Relaxed structures from a DFT study of gaseous MoF3; name: molybdenum trifluoride

They can include metastable forms and fragments. An ion may have rearranged or come apart. Learned potentials proposed many of the starting structures.

The neutral form of MoF3 (3 F and 1 Mo atoms, quartet), relaxed in ωB97X-D3(BJ):
4
pbc="F F F"
Mo -0.001 0.001 0.002
F -0.449 0.813 -1.607
F -1.289 -0.226 1.321
F 1.738 -0.587 0.285

The cation of MoF3 (3 F and 1 Mo atoms, charge +1, triplet), relaxed in ωB97X-D3(BJ):
4
pbc="F F F"
Mo -0.059 -0.022 -0.074
F -1.122 -0.437 -1.416
F 0.506 -1.108 1.223
F 0.675 1.566 0.268

The anion of MoF3 (3 F and 1 Mo atoms, charge -1, quintet), relaxed in ωB97X-D3(BJ):
4
pbc="F F F"
Mo -0.159 -0.06 0.148
F -0.114 0.659 -1.706
F -1.553 -0.627 1.459
F 1.826 0.028 0.099
